Relaxed structures: P-4m2 InGaP2(112) [zincblende (110)] on P-43m Cu3NbSe4(110)

1 cell of InGaP2(112) on 1 of Cu3NbSe4(110), with [1-10] along [001]; the film is strained by −0.2% and −0.9% in the plane and +0.4% along its normal. The learned potential PET-MAD placed the film on the substrate, for up to three pairs of terminations. DFT then relaxed up to 6 Å on each side of the interface, with the rest of the substrate held and the rest of the film rigid, and the same atoms of each slab alone.

The interface (18 Cu, 11 Ga, 11 In, 6 Nb, 22 P and 24 Se atoms), relaxed in r2SCAN+rVV10:
92
Lattice="5.6223 0 0 0 7.9511 0 0 0 60.48" pbc="T T F"
Se 4.296 0.237 7.09
Cu 3.053 2.118 7.583
Cu 0.006 0.035 9.107
Se 1.396 5.998 9.061
Nb 2.812 7.944 9.059
Se 1.383 2.058 9.199
Cu 2.852 1.959 11.119
Se 4.225 3.978 11.075
Cu 2.759 5.951 11.056
Se 4.208 7.911 11.074
Se 1.397 1.975 13.071
Cu 0 3.976 13.071
Nb 2.811 3.976 13.071
Se 1.397 5.976 13.071
Se 4.226 0 15.046
Cu 2.811 1.988 15.059
Se 4.226 3.976 15.071
Cu 2.811 5.963 15.059
Cu 0 0 17.047
Nb 2.811 0 17.047
Se 1.397 2 17.047
Se 1.397 5.951 17.047
Se 4.226 0 19.047
Cu 2.811 1.988 19.034
Se 4.226 3.976 19.022
Cu 2.811 5.963 19.034
Se 1.397 1.975 21.022
Cu 0 3.976 21.022
Nb 2.811 3.976 21.022
Se 1.397 5.976 21.022
Se 4.226 0 22.997
Cu 2.811 1.988 23.01
Se 4.226 3.976 23.022
Cu 2.811 5.963 23.01
Cu 0 0 24.998
Nb 2.811 0 24.998
Se 1.397 2 24.998
Se 1.397 5.951 24.998
Se 4.249 3.981 26.947
Se 4.228 0.009 26.995
Cu 2.811 2.007 26.963
Cu 2.837 5.955 26.982
Se 1.437 2.015 28.943
Cu 0.053 3.995 28.92
Nb 2.86 3.956 28.965
Se 1.446 5.983 28.989
Se 4.274 4.037 30.959
Cu 2.594 5.708 31.06
P 1.61 1.891 32.671
P 1.677 6.134 33.002
In 0.338 3.993 33.158
Ga 0.439 0.095 33.448
In 2.868 2.057 34.881
Ga 2.955 5.984 34.994
P 4.307 7.927 34.956
P 4.352 4.093 35.088
P 1.531 5.946 36.919
In 0.133 0.091 37.039
Ga 0.121 4.034 37.027
P 1.563 2.156 37.074
P 4.341 3.98 38.943
Ga 2.922 2.084 39.026
In 2.926 6.058 39.028
P 4.34 0.185 39.111
Ga 0.111 0.122 41.038
P 1.53 2.018 40.955
In 0.115 4.096 41.041
P 1.529 6.175 41.123
P 4.341 0.056 42.968
In 2.926 2.134 43.053
P 4.34 4.213 43.135
Ga 2.922 6.111 43.051
P 1.53 6.046 44.98
In 0.115 0.172 45.066
P 1.529 2.251 45.148
Ga 0.111 4.149 45.063
P 4.341 4.084 46.993
Ga 2.922 2.188 47.076
In 2.926 6.161 47.078
P 4.34 0.289 47.16
P 1.571 2.12 49.033
Ga 0.133 0.232 49.058
In 0.128 4.181 49.06
P 1.537 6.268 49.184
P 4.333 0.157 50.985
Ga 2.938 6.204 51.135
In 2.919 2.233 51.216
P 4.353 4.305 51.171
In 0.487 0.211 52.73
Ga 0.521 4.269 52.669
P 1.808 6.108 53.24
P 1.58 2.349 53.406

The strained slab of P-4m2 InGaP2(112) [zincblende (110)] alone (11 Ga, 11 In and 22 P atoms), relaxed in r2SCAN+rVV10:
44
Lattice="5.6223 0 0 0 7.9511 0 0 0 34.56" pbc="T T F"
P 1.581 1.913 6.919
P 1.816 6.129 7.081
In 0.505 4.065 7.585
Ga 0.523 0.006 7.683
In 2.921 2.044 9.097
Ga 2.928 6.01 9.184
P 4.343 7.913 9.163
P 4.343 4.118 9.333
P 1.542 5.952 11.146
In 0.139 0.093 11.265
P 1.581 2.154 11.287
Ga 0.136 4.038 11.263
P 4.347 3.979 13.168
P 4.346 0.184 13.336
Ga 2.929 2.083 13.251
In 2.933 6.056 13.253
P 1.536 2.017 15.18
Ga 0.118 0.121 15.263
In 0.122 4.095 15.266
P 1.535 6.174 15.348
P 4.347 0.055 17.193
In 2.933 2.133 17.278
Ga 2.929 6.11 17.276
P 4.346 4.212 17.361
P 1.536 6.045 19.205
In 0.122 0.171 19.291
Ga 0.118 4.148 19.288
P 1.535 2.25 19.373
P 4.347 4.083 21.218
Ga 2.929 2.187 21.301
In 2.933 6.16 21.303
P 4.346 0.288 21.386
Ga 0.14 0.231 23.283
P 1.578 2.119 23.258
In 0.134 4.18 23.285
P 1.543 6.267 23.409
P 4.34 0.156 25.21
In 2.926 2.232 25.441
P 4.359 4.304 25.396
Ga 2.945 6.203 25.36
Ga 0.528 4.268 26.894
In 0.493 0.21 26.955
P 1.814 6.107 27.465
P 1.587 2.348 27.631
